Relaxed structures from a DFT study of these cases:
- the sublimation Ga2(C4H7O3)2(Me)4(s) → Ga2(C4H7O3)2(Me)4(g) (C4H7O3 has SMILES COC(=O)C(C)[O-]); molecular crystal, 2 formula units per primitive cell
- the sublimation 1/2 Ga2(C4H7O3)2(Me)4(s) → GaC6H13O3(g) (C4H7O3 has SMILES COC(=O)C(C)[O-]); molecular crystal, 2 formula units per primitive cell
- gaseous Ga2(C4H7O3)2(Me)4 in the saturated vapor over solid Ga2(C4H7O3)2(Me)4 (C4H7O3 has SMILES COC(=O)C(C)[O-]); molecular crystal, 2 formula units per primitive cell
- gaseous GaC6H13O3 in the saturated vapor over solid Ga2(C4H7O3)2(Me)4 (C4H7O3 has SMILES COC(=O)C(C)[O-]); molecular crystal, 2 formula units per primitive cell
- gaseous Ga2(C4H7O3)2(Me)4 (C4H7O3 has SMILES COC(=O)C(C)[O-]); 2 formula units per primitive cell
- gaseous GaC6H13O3, the monomer of Ga2(C4H7O3)2(Me)4 (C4H7O3 has SMILES COC(=O)C(C)[O-]); 2 formula units per primitive cell

They can include metastable forms, forms that only their symmetry keeps from distorting, and reference structures, such as a clean host or a free molecule. Many lattices were held, and may come from another functional.

The crystal (GaC6H13O3), relaxed in rev-vdW-DF2 with the lattice free:
{"group": "P2_1/c", "cell": {"a": 8.109, "b": 8.171, "c": 12.748, "beta": 93.13}, "sites": [["C", "4e", 0.1002, 0.1699, 0.8045], ["C", "4e", 0.1343, 0.6283, 0.596], ["C", "4e", 0.1778, 0.7073, 0.9317], ["C", "4e", 0.2609, 0.7027, 0.5257], ["C", "4e", 0.3413, 0.1773, 0.5303], ["C", "4e", 0.4933, 0.0335, 0.2271], ["Ga", "4e", 0.424, 0.1116, 0.085], ["H", "4e", 0.0429, 0.0913, 0.7428], ["H", "4e", 0.1003, 0.7072, 0.3842], ["H", "4e", 0.101, 0.6059, 0.9581], ["H", "4e", 0.1584, 0.2234, 0.2701], ["H", "4e", 0.1889, 0.0987, 0.8544], ["H", "4e", 0.2126, 0.1595, 0.551], ["H", "4e", 0.2735, 0.6557, 0.8833], ["H", "4e", 0.3336, 0.708, 0.0752], ["H", "4e", 0.3451, 0.173, 0.4442], ["H", "4e", 0.3848, 0.5848, 0.2485], ["H", "4e", 0.4051, 0.0681, 0.2859], ["H", "4e", 0.4162, 0.0756, 0.5635], ["H", "4e", 0.4952, 0.101, 0.7724], ["O", "4e", 0.0262, 0.7367, 0.6303], ["O", "4e", 0.1347, 0.0177, 0.12], ["O", "4e", 0.3626, 0.5747, 0.4917]]}

A free molecule (12 C, 2 Ga, 26 H and 6 O atoms), relaxed in rev-vdW-DF2:
46
pbc="F F F"
H -2.587 4.159 3.069
H -4.033 3.538 3.958
H -4.076 3.744 2.164
H 2.587 -4.159 -3.069
H 4.033 -3.538 -3.958
H 4.076 -3.744 -2.164
H -3.637 -0.49 1.105
H -3.518 -0.426 2.894
H -2.579 -1.634 1.974
H 3.637 0.49 -1.105
H 3.518 0.426 -2.894
H 2.579 1.634 -1.974
H -1.123 0.255 2.722
H 1.123 -0.255 -2.722
H 0.792 3.532 1.207
H 2.18 2.557 0.646
H 1.173 1.971 1.988
H -1.379 1.161 -2.373
H 0.008 2.219 -2.756
H -1.419 2.887 -1.926
H -0.792 -3.532 -1.207
H -2.18 -2.557 -0.646
H -1.173 -1.971 -1.988
H 1.379 -1.161 2.373
H -0.008 -2.219 2.756
H 1.419 -2.887 1.926
O -1.97 2.643 0.993
O 1.97 -2.643 -0.993
O -3.011 2.109 2.934
O 3.011 -2.109 -2.934
C -2.259 1.821 1.854
C 2.259 -1.821 -1.854
O -1.078 0.149 0.641
O 1.078 -0.149 -0.641
C -3.454 3.486 3.031
C 3.454 -3.486 -3.031
C -2.96 -0.603 1.965
C 2.96 0.603 -1.965
C -1.786 0.372 1.834
C 1.786 -0.372 -1.834
C 1.149 2.508 1.026
C -0.771 2.003 -2.009
C -1.149 -2.508 -1.026
C 0.771 -2.003 2.009
Ga -0.011 1.558 -0.25
Ga 0.011 -1.558 0.25

A free molecule (12 C, 2 Ga, 26 H and 6 O atoms), relaxed in rev-vdW-DF2:
46
pbc="F F F"
H 2.616 -2.658 -4.411
H 2.323 -4.441 -4.394
H 3.424 -3.68 -3.181
H -2.616 2.658 4.411
H -2.323 4.441 4.394
H -3.424 3.68 3.181
H 0.668 -3.774 0.221
H -0.269 -4.416 -1.168
H -1.086 -3.467 0.106
H 1.086 3.467 -0.106
H -0.668 3.774 -0.221
H 0.269 4.416 1.168
H -0.723 -2.093 -1.952
H 0.723 2.093 1.952
H 1.626 0.959 -3.316
H 0.567 2.184 -2.56
H -0.088 0.586 -2.978
H 2.676 0.099 1.302
H 3.06 1.693 0.594
H 3.735 0.211 -0.128
H -0.567 -2.184 2.56
H 0.088 -0.586 2.978
H -1.626 -0.959 3.316
H -2.676 -0.099 -1.302
H -3.06 -1.693 -0.594
H -3.735 -0.211 0.128
O 2.298 -1.567 -2.029
O -2.298 1.567 2.029
O 1.358 -3.427 -2.92
O -1.358 3.427 2.92
C 1.375 -2.371 -2.084
C -1.375 2.371 2.084
O 0.256 -1.188 -0.349
O -0.256 1.188 0.349
C 2.515 -3.554 -3.784
C -2.515 3.554 3.784
C -0.158 -3.57 -0.476
C 0.158 3.57 0.476
C 0.112 -2.268 -1.236
C -0.112 2.268 1.236
C 0.805 1.11 -2.601
C 2.847 0.639 0.358
C -0.805 -1.11 2.601
C -2.847 -0.639 -0.358
Ga 1.279 0.442 -0.811
Ga -1.279 -0.442 0.811

A free molecule (6 C, 1 Ga, 13 H and 3 O atoms), relaxed in rev-vdW-DF2:
23
pbc="F F F"
H -3.172 0.636 -0.963
H -4.095 0.83 0.579
H -3.291 -0.739 0.183
H 0.999 0.145 -3.406
H 2.565 0.72 -2.787
H 1.069 1.569 -2.327
H 2.84 -2.618 -0.566
H 1.509 -3.077 -1.655
H 1.22 -2.919 0.105
H 0.078 -0.187 2.936
H -0.715 1.424 2.994
H 1.067 1.285 3.11
H 0.339 2.059 0.847
O -0.779 -0.387 -0.553
O -2.073 0.85 0.812
O 1.474 0.316 0.689
C -0.89 0.414 0.393
Ga 1.329 -0.596 -0.959
C -3.238 0.354 0.095
C 1.504 0.579 -2.53
C 1.763 -2.5 -0.754
C 0.166 0.87 2.641
C 0.331 0.972 1.118

A free molecule (6 C, 1 Ga, 13 H and 3 O atoms), relaxed in rev-vdW-DF2:
23
pbc="F F F"
H -0.437 1.676 -3.023
H -1.982 2.58 -2.776
H -1.937 0.781 -2.612
H 0.185 -3.207 1.623
H -0.015 -3.428 -0.131
H -1.116 -2.345 0.768
H 3.3 -0.181 -0.577
H 3.143 -1.888 -1.091
H 3.68 -1.496 0.56
H -1.913 0.064 1.645
H -2.223 1.824 1.458
H -1.297 1.208 2.864
H 0.203 2.253 1.157
O 0.058 0.004 -1.05
O -1.118 1.924 -1.053
O 0.809 0.309 1.498
C -0.39 0.994 -0.445
Ga 1.148 -1.18 0.383
C -1.383 1.718 -2.469
C -0.076 -2.694 0.686
C 3.005 -1.189 -0.253
C -1.493 1.071 1.792
C -0.15 1.203 1.045
